Relaxed structures: Pnma BiF3(101) on Pnma YF3(101)

1 cell of BiF3(101) on 1 of YF3(101), with [010] along [010]; the film is strained by −4.3% and −4.5% in the plane and +6.2% along its normal. The learned potential PET-MAD placed the film on the substrate, for up to three pairs of terminations. DFT then relaxed up to 6 Å on each side of the interface, with the rest of the substrate held and the rest of the film rigid, and the same atoms of each slab alone.

The interface (20 Bi, 132 F and 24 Y atoms), relaxed in r2SCAN+rVV10:
176
Lattice="6.835 0 0 0 7.7075 0 0 0 56" pbc="T T F"
F 1.708 5.775 7.312
F 1.711 2.042 7.852
F 3.787 0.319 8.075
F 6.468 0.318 8.074
Y 1.709 4.046 8.649
Y 1.708 7.634 8.745
F 3.89 3.416 8.867
F 6.363 3.417 8.866
Y 5.126 1.412 9.421
F 0.333 5.754 9.429
F 3.086 5.755 9.429
Y 5.126 4.994 10.044
F 0.44 1.247 10.262
F 2.978 1.247 10.263
F 5.129 7.212 10.653
F 1.71 3.67 10.838
F 5.128 2.976 11.208
F 1.708 7.031 11.537
F 3.86 5.313 11.875
F 6.392 5.312 11.876
Y 1.708 1.484 12.136
F 3.862 0.91 12.685
F 6.391 0.91 12.685
Y 1.708 5.082 12.651
F 0.431 3.228 13.05
F 2.986 3.228 13.05
Y 5.126 6.762 13.122
Y 5.126 2.603 13.571
F 0.431 6.507 13.894
F 2.986 6.507 13.894
F 5.126 4.795 14.289
F 1.709 1.163 14.44
F 5.126 0.525 14.899
F 1.709 4.601 15.05
F 3.849 2.889 15.445
F 6.404 2.889 15.445
Y 1.709 6.794 15.769
Y 1.709 2.634 16.218
F 3.849 6.168 16.289
F 6.404 6.168 16.289
F 0.431 0.785 16.637
F 2.986 0.785 16.637
Y 5.126 4.319 16.708
Y 5.126 0.159 17.157
F 0.431 4.064 17.481
F 2.986 4.064 17.481
F 5.126 2.352 17.875
F 1.709 6.427 18.027
F 5.126 5.79 18.486
F 1.709 2.158 18.637
F 3.849 0.446 19.031
F 6.404 0.446 19.031
Y 1.709 4.35 19.355
Y 1.709 0.191 19.804
F 3.849 3.725 19.875
F 6.404 3.725 19.875
F 0.431 6.049 20.223
F 2.986 6.049 20.223
Y 5.126 1.875 20.295
Y 5.126 5.423 20.744
F 0.431 1.62 21.067
F 2.986 1.62 21.067
F 5.126 7.616 21.462
F 1.709 3.984 21.613
F 5.126 3.346 22.072
F 1.709 7.422 22.223
F 3.849 5.71 22.618
F 6.404 5.71 22.618
Y 1.709 1.907 22.942
Y 1.709 5.455 23.393
F 3.849 1.285 23.471
F 6.404 1.285 23.47
F 0.436 3.604 23.815
F 2.982 3.603 23.815
Y 5.126 7.142 23.89
Y 5.126 2.982 24.344
F 0.435 6.885 24.658
F 2.983 6.885 24.658
F 5.126 5.18 25.051
F 1.709 1.532 25.214
F 5.126 0.898 25.68
F 1.708 4.989 25.825
F 3.841 3.279 26.206
F 6.412 3.279 26.206
Y 1.709 7.182 26.533
Y 1.709 3.01 26.967
F 3.839 6.556 27.066
F 6.415 6.556 27.066
F 0.439 1.161 27.434
F 2.98 1.161 27.435
Y 5.127 4.708 27.493
Y 5.127 0.539 27.971
F 0.432 4.441 28.243
F 2.987 4.439 28.244
F 5.126 2.728 28.571
F 1.711 6.8 28.862
F 5.125 6.172 29.266
F 1.712 2.556 29.393
F 3.864 0.81 29.871
F 6.39 0.81 29.871
Bi 1.709 4.757 30.161
Bi 1.709 0.627 30.681
F 3.844 4.138 30.721
F 6.41 4.139 30.724
Bi 5.127 2.286 31.294
F 0.439 6.485 31.275
F 2.981 6.486 31.273
Bi 5.127 5.86 31.814
F 0.455 2.1 32.076
F 2.965 2.099 32.078
F 5.128 0.365 32.541
F 1.714 4.429 32.814
F 5.126 3.81 33.059
F 1.713 0.183 33.336
F 3.868 6.143 33.808
F 6.391 6.146 33.806
Bi 1.709 2.392 34.046
F 3.858 1.805 34.6
F 6.391 1.811 34.592
Bi 1.712 5.962 34.597
F 0.452 4.097 35.204
F 2.966 4.093 35.206
Bi 5.132 7.654 35.184
Bi 5.127 3.531 35.764
F 0.449 7.491 35.965
F 2.979 7.475 35.973
F 5.125 5.759 36.483
F 1.706 2.08 36.717
F 5.132 1.552 36.987
F 1.707 5.59 37.212
F 3.87 3.853 37.736
F 6.391 3.857 37.726
Bi 1.71 0.106 37.929
Bi 1.71 3.685 38.504
F 3.868 7.252 38.498
F 6.383 7.257 38.484
F 0.452 1.836 39.104
F 2.966 1.832 39.106
Bi 5.132 5.393 39.084
Bi 5.127 1.269 39.663
F 0.449 5.229 39.865
F 2.979 5.213 39.873
F 5.125 3.497 40.383
F 1.706 7.526 40.617
F 5.132 6.999 40.887
F 1.707 3.328 41.112
F 3.87 1.591 41.635
F 6.391 1.596 41.626
Bi 1.71 5.552 41.828
Bi 1.71 1.424 42.404
F 3.868 4.99 42.398
F 6.383 4.996 42.383
Bi 5.129 3.131 42.947
F 0.443 7.29 43.034
F 2.983 7.292 43.021
Bi 5.126 6.749 43.662
F 0.459 2.94 43.772
F 2.966 2.94 43.776
F 5.129 1.198 44.167
F 1.701 5.252 44.557
F 5.134 4.591 44.876
F 1.707 1.029 45.14
F 3.885 6.993 45.599
F 6.374 6.996 45.597
Bi 1.712 3.309 45.687
F 3.815 2.582 46.321
F 6.449 2.58 46.33
Bi 1.707 6.928 46.489
F 0.474 4.913 47.119
F 2.946 4.913 47.122
Bi 5.126 0.671 47.235
Bi 5.125 4.294 47.254
F 0.42 0.386 47.909
F 2.99 0.403 47.887
F 5.123 6.397 48.249
F 5.125 2.526 48.659

The strained slab of Pnma BiF3(101) alone (20 Bi and 60 F atoms), relaxed in r2SCAN+rVV10:
80
Lattice="6.835 0 0 0 7.7075 0 0 0 33.6" pbc="T T F"
F 1.713 6.601 6.961
F 1.709 2.679 7.382
F 3.838 0.975 7.726
F 6.413 0.97 7.724
Bi 1.709 4.801 8.347
Bi 1.708 0.699 8.383
F 3.884 4.165 8.516
F 6.372 4.164 8.512
Bi 5.128 2.139 9.125
F 0.4 6.493 9.284
F 3.024 6.493 9.278
Bi 5.128 5.757 9.918
F 0.46 2.091 10.025
F 2.964 2.087 10.025
F 5.127 0.339 10.466
F 1.716 4.491 10.701
F 5.128 3.838 11.055
F 1.71 0.18 11.441
F 3.874 6.136 11.819
F 6.385 6.134 11.819
Bi 1.711 2.326 11.939
F 3.854 1.792 12.589
F 6.399 1.796 12.579
Bi 1.713 5.94 12.656
F 0.453 4.094 13.207
F 2.967 4.091 13.21
Bi 5.133 7.652 13.187
Bi 5.128 3.528 13.767
F 0.451 7.488 13.969
F 2.98 7.472 13.976
F 5.127 5.756 14.486
F 1.707 2.078 14.72
F 5.133 1.55 14.99
F 1.709 5.587 15.216
F 3.871 3.85 15.739
F 6.393 3.855 15.729
Bi 1.712 0.104 15.932
Bi 1.712 3.682 16.507
F 3.869 7.249 16.501
F 6.385 7.254 16.487
F 0.453 1.833 17.107
F 2.967 1.829 17.11
Bi 5.133 5.39 17.087
Bi 5.128 1.266 17.666
F 0.451 5.227 17.868
F 2.98 5.211 17.876
F 5.127 3.495 18.386
F 1.707 7.524 18.62
F 5.133 6.996 18.89
F 1.709 3.326 19.115
F 3.871 1.589 19.639
F 6.393 1.593 19.629
Bi 1.712 5.55 19.831
Bi 1.712 1.421 20.407
F 3.869 4.987 20.401
F 6.385 4.993 20.387
Bi 5.13 3.129 20.951
F 0.445 7.287 21.038
F 2.984 7.289 21.024
Bi 5.128 6.746 21.665
F 0.461 2.937 21.775
F 2.968 2.938 21.78
F 5.131 1.195 22.17
F 1.703 5.249 22.56
F 5.136 4.589 22.879
F 1.708 1.026 23.143
F 3.886 6.99 23.602
F 6.376 6.993 23.6
Bi 1.713 3.306 23.691
F 3.816 2.579 24.324
F 6.451 2.577 24.333
Bi 1.708 6.925 24.492
F 0.476 4.911 25.122
F 2.947 4.91 25.125
Bi 5.128 0.668 25.238
Bi 5.127 4.291 25.257
F 0.421 0.383 25.912
F 2.991 0.4 25.89
F 5.124 6.395 26.252
F 5.127 2.524 26.662
